Relaxed structures: Pmn21 Ag3PS4(100) on R-3m NaYS2(0001)

3 cells of Ag3PS4(100) on 10 of NaYS2(0001), with [010] along [1-100]; the film is strained by +1.7% and +0.0% in the plane and −0.8% along its normal. The learned potential PET-MAD placed the film on the substrate, for up to three pairs of terminations. DFT then relaxed up to 6 Å on each side of the interface, with the rest of the substrate held and the rest of the film rigid, and the same atoms of each slab alone.

The interface (54 Ag, 30 Na, 18 P, 132 S and 30 Y atoms), relaxed in r2SCAN+rVV10:
264
Lattice="-5.9381 -3.4283 0 9.8968 -17.1417 0 0 0 56" pbc="T T F"
Na 5.908 -17.159 6.785
Na 3.929 -13.73 6.785
Na 1.95 -10.302 6.785
Na -0.03 -6.873 6.785
Na -2.009 -3.445 6.785
S 5.922 -14.865 8.134
S 3.943 -11.437 8.134
S 1.964 -8.008 8.134
S -0.016 -4.58 8.134
S -1.995 -1.152 8.134
S 3.967 -18.278 8.195
S 1.988 -14.849 8.195
S 0.008 -11.421 8.195
S -1.971 -7.993 8.195
S -3.95 -4.564 8.195
Y 7.935 -15.991 9.647
Y 5.956 -12.562 9.647
Y 3.977 -9.134 9.647
Y 1.997 -5.706 9.647
Y 0.018 -2.277 9.647
Y 3.936 -16.012 9.713
Y 1.957 -12.583 9.713
Y -0.023 -9.155 9.713
Y -2.002 -5.727 9.713
Y -3.981 -2.298 9.713
S 5.959 -17.128 11.188
S 3.979 -13.699 11.188
S 7.894 -13.726 11.19
S 2 -10.271 11.188
S 5.915 -10.297 11.19
S 3.936 -6.869 11.19
S 0.021 -6.843 11.188
S -1.959 -3.414 11.188
S 1.956 -3.441 11.19
S -0.023 -0.012 11.19
Na 3.959 -18.285 12.965
Na 1.979 -14.856 12.965
Na 5.938 -14.856 12.965
Na 0 -11.428 12.965
Na 3.959 -11.428 12.965
Na -1.979 -7.999 12.965
Na 1.979 -8 12.965
Na -3.959 -4.571 12.965
Na 0 -4.571 12.965
Na -1.979 -1.143 12.965
S 3.959 -15.999 14.728
S 7.917 -15.999 14.728
S 1.979 -12.571 14.728
S 5.938 -12.571 14.728
S 0 -9.142 14.728
S 3.959 -9.142 14.728
S -1.979 -5.714 14.728
S 1.979 -5.714 14.728
S -3.959 -2.286 14.728
S 0 -2.286 14.728
Y 5.938 -17.142 16.243
Y 3.959 -13.713 16.243
Y 7.917 -13.713 16.243
Y 1.979 -10.285 16.243
Y 5.938 -10.285 16.243
Y 0 -6.857 16.243
Y 3.959 -6.857 16.243
Y -1.979 -3.428 16.243
Y 1.979 -3.428 16.243
Y 0 0 16.243
S 3.959 -18.285 17.758
S 1.979 -14.856 17.758
S 5.938 -14.856 17.758
S 0 -11.428 17.758
S 3.959 -11.428 17.758
S -1.979 -7.999 17.758
S 1.979 -8 17.758
S -3.959 -4.571 17.758
S 0 -4.571 17.758
S -1.979 -1.143 17.758
Na 3.959 -15.999 19.521
Na 7.917 -15.999 19.521
Na 1.979 -12.571 19.521
Na 5.938 -12.571 19.521
Na 0 -9.142 19.521
Na 3.959 -9.142 19.521
Na -1.979 -5.714 19.521
Na 1.979 -5.714 19.521
Na -3.959 -2.286 19.521
Na 0 -2.286 19.521
S 1.989 -17.137 21.308
S 5.922 -17.14 21.277
S 0.013 -13.715 21.317
S 3.94 -13.722 21.302
S -1.971 -10.281 21.294
S 1.983 -10.301 21.306
S -3.94 -6.85 21.298
S 0 -6.862 21.273
S -5.933 -3.426 21.283
S -2.001 -3.443 21.271
Y 3.971 -18.315 22.826
Y 1.968 -14.881 22.833
Y 5.957 -14.851 22.794
Y -0.015 -11.412 22.817
Y 3.98 -11.442 22.805
Y -1.977 -8.005 22.824
Y 1.971 -7.983 22.788
Y -3.987 -4.564 22.834
Y 0.012 -4.551 22.769
Y -1.989 -1.161 22.77
S 5.949 -19.408 24.305
S 7.901 -16.057 24.31
S 4.013 -15.99 24.299
S 3.916 -9.17 24.282
S 0.017 -9.114 24.279
S -1.93 -5.701 24.282
S -0.052 -2.3 24.288
S 2.016 -12.59 24.362
S 5.912 -12.58 24.372
S 1.957 -5.719 24.363
Ag 7.936 -13.842 25.443
Ag 1.974 -3.487 25.553
Ag -0.036 -12.757 25.859
Na 1.948 -10.203 25.947
Na 5.941 -17.142 26.048
Na -0.083 -6.898 26.003
Na -2.12 -3.479 25.963
Na 3.581 -14.06 26.264
S -0.607 -10.885 27.446
S -4.033 -5.206 27.411
S 2.282 -16.431 27.738
S 4.884 -18.632 28.296
S 5.361 -15.303 28.427
S -1.557 -7.248 28.407
S 1.758 -12.968 28.478
S 2.199 -9.56 28.632
S -1.205 -3.837 28.559
P -2.539 -5.44 28.749
P 3.973 -16.84 28.799
P 0.828 -11.129 28.828
Ag -2.672 -1.834 29.227
Ag 4.111 -13.263 29.309
Ag 0.773 -7.573 29.276
Ag 7.194 -15.144 30.202
Ag 4.022 -9.489 30.347
Ag 0.634 -3.791 30.27
Ag -4.792 -3.258 30.496
Ag 1.934 -14.698 30.611
Ag -1.421 -8.928 30.557
S -3.443 -5.434 30.613
S 8.55 -17.328 30.729
S 3.251 -16.886 30.728
S -0.106 -11.112 30.672
S 5.358 -11.62 30.773
S 2.017 -5.899 30.761
S 6.11 -18.775 32.367
S 5.99 -14.437 32.401
S 2.831 -13.022 32.404
S 2.658 -8.72 32.431
S -0.49 -7.297 32.401
S -0.629 -3.002 32.416
P -1.745 -1.292 32.441
P 4.876 -12.723 32.459
P 1.557 -7.001 32.456
Ag 1.437 -10.909 32.719
Ag -1.905 -5.175 32.663
Ag 4.805 -16.627 32.779
S 8.707 -17.362 34.138
S 5.408 -11.648 34.138
S 2.109 -5.934 34.138
Ag 2.022 -14.588 34.166
Ag -1.276 -8.874 34.166
Ag -4.575 -3.16 34.166
S 2.944 -16.894 34.549
Ag 7.183 -15.425 34.544
S -0.355 -11.18 34.549
Ag 3.884 -9.711 34.544
S -3.654 -5.466 34.549
Ag 0.585 -3.997 34.544
S 5.193 -18.691 36.221
P 4.16 -16.927 36.22
S 5.336 -15.229 36.222
S 1.894 -12.978 36.221
Ag 4.439 -12.755 36.219
P 0.861 -11.213 36.22
S 2.037 -9.515 36.222
S -1.405 -7.264 36.221
Ag 1.14 -7.041 36.219
P -2.438 -5.499 36.22
S -1.262 -3.801 36.222
Ag -2.159 -1.327 36.219
S 2.947 -16.891 37.894
Ag 7.186 -15.421 37.901
S -0.352 -11.177 37.894
Ag 3.888 -9.707 37.901
S -3.651 -5.463 37.894
Ag 0.589 -3.993 37.901
S 8.706 -17.365 38.302
Ag 2.017 -14.589 38.277
S 5.407 -11.651 38.302
Ag -1.282 -8.875 38.277
S 2.108 -5.937 38.302
Ag -4.581 -3.161 38.277
S 6.085 -18.628 39.965
Ag 4.407 -16.587 39.97
S 5.842 -14.513 39.968
S 2.786 -12.914 39.965
P 4.834 -12.735 39.969
Ag 1.108 -10.873 39.97
S 2.543 -8.799 39.968
S -0.513 -7.201 39.965
P 1.535 -7.021 39.969
Ag -2.19 -5.159 39.97
S -0.756 -3.085 39.968
P -1.763 -1.307 39.969
S 8.707 -17.362 41.632
S 5.408 -11.648 41.632
S 2.109 -5.934 41.632
Ag 2.022 -14.588 41.66
Ag -1.276 -8.874 41.66
Ag -4.575 -3.16 41.66
S 2.944 -16.894 42.043
Ag 7.183 -15.425 42.038
S -0.355 -11.18 42.043
Ag 3.884 -9.711 42.038
S -3.654 -5.466 42.043
Ag 0.585 -3.997 42.038
S 5.193 -18.691 43.715
P 4.16 -16.927 43.714
S 5.336 -15.229 43.716
S 1.894 -12.978 43.715
Ag 4.439 -12.755 43.713
P 0.861 -11.213 43.714
S 2.037 -9.515 43.716
S -1.405 -7.264 43.715
Ag 1.14 -7.041 43.713
P -2.438 -5.499 43.714
S -1.262 -3.801 43.716
Ag -2.159 -1.327 43.713
S 2.93 -16.862 45.389
S -0.369 -11.148 45.389
S -3.667 -5.434 45.389
Ag 7.068 -15.257 45.637
Ag 3.769 -9.543 45.637
Ag 0.47 -3.829 45.637
Ag 1.878 -14.627 45.728
Ag -1.421 -8.913 45.728
Ag -4.72 -3.199 45.728
S 8.584 -17.336 45.83
S 5.285 -11.622 45.83
S 1.986 -5.908 45.83
Ag 4.769 -16.293 46.958
Ag 1.47 -10.579 46.958
Ag -1.829 -4.865 46.958
S 6.002 -18.541 47.327
S 2.703 -12.827 47.327
S -0.596 -7.114 47.327
P 4.765 -12.603 47.605
P 1.466 -6.889 47.605
P -1.833 -1.175 47.605
S 5.85 -14.31 47.869
S 2.551 -8.597 47.869
S -0.748 -2.883 47.869
Ag 4.431 -19.72 48.598
Ag 1.133 -14.006 48.598
Ag -2.166 -8.292 48.598
S 8.266 -17.123 49.228
S 4.967 -11.409 49.228
S 1.668 -5.695 49.228

The strained slab of Pmn21 Ag3PS4(100) alone (54 Ag, 18 P and 72 S atoms), relaxed in r2SCAN+rVV10:
144
Lattice="-5.9381 -3.4283 0 9.8968 -17.1417 0 0 0 35.84" pbc="T T F"
S 2.973 -16.376 6.817
S -0.322 -10.66 6.818
S -3.625 -4.948 6.816
Ag 7.184 -14.442 7.392
Ag 3.884 -8.719 7.4
Ag 0.583 -3.009 7.395
S 5.036 -18.639 8.123
S 1.739 -12.925 8.124
S -1.557 -7.209 8.12
P 4.114 -16.834 8.417
P 0.818 -11.119 8.418
P -2.482 -5.406 8.416
S 5.374 -15.174 8.685
S 2.076 -9.458 8.691
S -1.228 -3.742 8.686
Ag 4.016 -13.042 9.021
Ag 0.719 -7.323 9.02
Ag -2.585 -1.607 9.023
S 3.027 -16.793 10.206
S -0.273 -11.077 10.205
S -3.571 -5.369 10.204
Ag 7.306 -15.291 10.325
Ag 1.907 -14.489 10.285
Ag 4.011 -9.578 10.329
Ag -1.391 -8.772 10.28
Ag 0.707 -3.868 10.32
Ag -4.69 -3.065 10.282
S 8.675 -17.366 10.61
S 5.376 -11.654 10.609
S 2.078 -5.939 10.61
S 6.073 -18.704 12.227
S 2.773 -12.987 12.228
S -0.526 -7.274 12.228
Ag 4.464 -16.678 12.316
S 5.833 -14.518 12.316
P 4.829 -12.74 12.295
Ag 1.16 -10.962 12.314
S 2.534 -8.804 12.316
P 1.53 -7.026 12.295
Ag -2.136 -5.246 12.315
S -0.762 -3.089 12.314
P -1.768 -1.312 12.294
S 8.695 -17.369 13.958
Ag 2.01 -14.595 13.986
S 5.396 -11.655 13.958
Ag -1.289 -8.881 13.986
S 2.097 -5.941 13.958
Ag -4.588 -3.167 13.986
S 2.932 -16.9 14.369
Ag 7.17 -15.431 14.364
S -0.367 -11.187 14.369
Ag 3.871 -9.717 14.364
S -3.666 -5.473 14.369
Ag 0.572 -4.004 14.364
S 5.181 -18.698 16.041
P 4.147 -16.933 16.04
S 5.323 -15.236 16.041
S 1.882 -12.984 16.041
Ag 4.426 -12.761 16.039
P 0.848 -11.219 16.04
S 2.024 -9.522 16.041
S -1.417 -7.271 16.041
Ag 1.127 -7.047 16.039
P -2.451 -5.506 16.04
S -1.275 -3.808 16.041
Ag -2.172 -1.334 16.039
S 2.935 -16.898 17.713
Ag 7.174 -15.428 17.72
S -0.364 -11.184 17.713
Ag 3.875 -9.714 17.72
S -3.663 -5.47 17.713
Ag 0.576 -4 17.72
S 8.693 -17.372 18.122
Ag 2.005 -14.596 18.097
S 5.394 -11.658 18.122
Ag -1.294 -8.882 18.097
S 2.095 -5.944 18.122
Ag -4.593 -3.168 18.097
S 6.072 -18.635 19.785
Ag 4.395 -16.594 19.79
S 5.83 -14.52 19.788
S 2.773 -12.921 19.785
P 4.822 -12.742 19.788
Ag 1.096 -10.88 19.79
S 2.531 -8.806 19.788
S -0.525 -7.207 19.785
P 1.523 -7.028 19.788
Ag -2.203 -5.166 19.79
S -0.768 -3.092 19.788
P -1.776 -1.314 19.788
S 8.695 -17.369 21.452
Ag 2.01 -14.595 21.48
S 5.396 -11.655 21.452
Ag -1.289 -8.881 21.48
S 2.097 -5.941 21.452
Ag -4.588 -3.167 21.48
S 2.932 -16.9 21.863
Ag 7.17 -15.431 21.858
S -0.367 -11.187 21.863
Ag 3.871 -9.717 21.858
S -3.666 -5.473 21.863
Ag 0.572 -4.004 21.858
S 5.181 -18.698 23.535
P 4.147 -16.933 23.534
S 5.323 -15.236 23.535
S 1.882 -12.984 23.535
Ag 4.426 -12.761 23.533
P 0.848 -11.219 23.534
S 2.024 -9.522 23.535
S -1.417 -7.271 23.535
Ag 1.127 -7.047 23.533
P -2.451 -5.506 23.534
S -1.275 -3.808 23.535
Ag -2.172 -1.334 23.533
S 2.918 -16.869 25.209
S -0.381 -11.155 25.209
S -3.68 -5.441 25.209
Ag 7.056 -15.264 25.456
Ag 1.865 -14.634 25.548
Ag 3.756 -9.55 25.456
Ag -1.434 -8.92 25.548
Ag 0.458 -3.836 25.456
Ag -4.733 -3.206 25.548
S 8.571 -17.343 25.649
S 5.272 -11.629 25.649
S 1.973 -5.915 25.649
Ag 4.756 -16.3 26.778
Ag 1.457 -10.586 26.778
Ag -1.842 -4.872 26.778
S 5.99 -18.548 27.147
S 2.691 -12.834 27.147
S -0.608 -7.12 27.147
P 4.753 -12.61 27.425
P 1.454 -6.896 27.425
P -1.845 -1.182 27.425
S 5.838 -14.317 27.689
S 2.539 -8.604 27.689
S -0.76 -2.89 27.689
Ag 4.419 -19.727 28.417
Ag 1.12 -14.013 28.417
Ag -2.179 -8.299 28.417
S 8.254 -17.13 29.048
S 4.955 -11.416 29.048
S 1.656 -5.702 29.048
